Relaxed surfaces of BaCu2Zn3 (P6/mmm)

Miller indices refer to the conventional cell with roughly a = 5.5 Å, c = 4.2 Å. A slab's termination, or an adsorbate's site, needn't be the most stable one. Unless it was free, the lattice is the bulk crystal's, which may come from another functional.

A (10-11) slab (10 Ba, 20 Cu and 30 Zn atoms), relaxed in r2SCAN+rVV10:
60
Lattice="6.8888 0 0 2.3664 10.2061 0 0 0 31.2938" pbc="T T F"
Zn 4.711 2.378 8.061
Ba 4.68 5.641 8.59
Cu 6.861 3.164 8.844
Ba 2.655 10.134 8.935
Zn 7.659 7.372 9.282
Cu 5.755 8.649 9.313
Zn 2.431 2.759 9.386
Zn 1.37 5.019 9.51
Zn 3.842 0.673 9.639
Cu 4.877 2.774 10.508
Cu 2.645 6.91 10.683
Zn 7.276 3.125 11.181
Zn 4.638 8.201 11.292
Cu 7.17 9.205 11.323
Cu 2.894 4.329 11.365
Zn 5.931 1.08 12.331
Ba 6.961 6.128 12.423
Ba 2.482 1.08 12.483
Zn 2.444 8.778 12.5
Zn 4.806 3.665 12.766
Zn 3.666 6.195 12.778
Cu 7.047 2.991 13.649
Cu 4.723 8.309 13.755
Zn 7.133 9.221 13.94
Zn 2.449 4.158 14.058
Cu 0.119 0.089 14.578
Cu 4.744 5.149 14.807
Zn 1.288 2.097 15.647
Ba 4.733 2.097 15.647
Zn 7.1 4.593 15.569
Ba 2.472 7.2 15.647
Zn 5.916 7.2 15.647
Zn 4.732 9.808 15.724
Cu 7.088 9.251 16.486
Cu 2.457 4.106 16.715
Zn 0.127 0.036 17.235
Zn 4.699 5.179 17.354
Cu 7.108 6.091 17.539
Cu 2.419 1.203 17.645
Zn 4.66 0.529 18.528
Zn 8.166 8.205 18.516
Ba 6.984 3.114 18.811
Zn 2.499 5.622 18.794
Ba 4.87 8.273 18.871
Zn 3.535 3.114 18.963
Cu 8.938 10.071 19.928
Cu 4.662 5.195 19.971
Zn 7.194 6.199 20.002
Zn 2.19 1.069 20.113
Cu 2.299 7.49 20.611
Cu 4.588 1.421 20.786
Zn 5.624 3.521 21.655
Zn 3.573 9.382 21.784
Zn 7.034 1.435 21.908
Cu 6.077 5.752 21.98
Zn 4.172 7.028 22.012
Cu 2.605 1.031 22.45
Ba 2.288 4.267 22.359
Ba 7.152 8.76 22.704
Zn 4.754 1.816 23.232
